Relaxed crystal structures

FeV3O6 (R3), relaxed in r2SCAN+U:
{"group": "R3", "cell": {"a": 5.037, "c": 13.849}, "sites": [["Fe", "3a", 0, 0, 0.357], ["V", "3a", 0, 0, 0.1521], ["V", "3a", 0, 0, 0.6485], ["V", "3a", 0, 0, 0.8514], ["O", "9b", 0.3082, 0.0001, 0.249], ["O", "9b", 0.6928, -0.0069, 0.7501]]}

FeVO3 (R32), relaxed in r2SCAN+U:
{"group": "R32", "cell": {"a": 5.05, "c": 13.82}, "sites": [["Fe", "6c", 0, 0, 0.1024], ["V", "6c", 0, 0, 0.3981], ["O", "9d", 0.3119, 0, 0], ["O", "9e", 0.7002, 0, 0.5]]}

FeVO3 (P-1), relaxed in r2SCAN+U:
{"group": "P-1", "cell": {"a": 5.473, "b": 5.581, "c": 5.536, "alpha": 52.91, "beta": 56.03, "gamma": 54.45}, "sites": [["Fe", "2i", 0.3547, 0.3653, 0.3507], ["V", "2i", 0.162, 0.1391, 0.1462], ["O", "2i", 0.5707, 0.9295, 0.2306], ["O", "2i", 0.2194, 0.5414, 0.9795], ["O", "2i", 0.9404, 0.205, 0.577]]}

FeVO3 (Cmcm), relaxed in r2SCAN+U:
{"group": "Cmcm", "cell": {"a": 5.303, "b": 10.354, "c": 5.229}, "sites": [["Fe", "4c", 0, 0.0854, 0.25], ["V", "4c", 0, 0.4315, 0.25], ["O", "4c", 0, 0.2703, 0.25], ["O", "8e", 0.266, 0, 0]]}
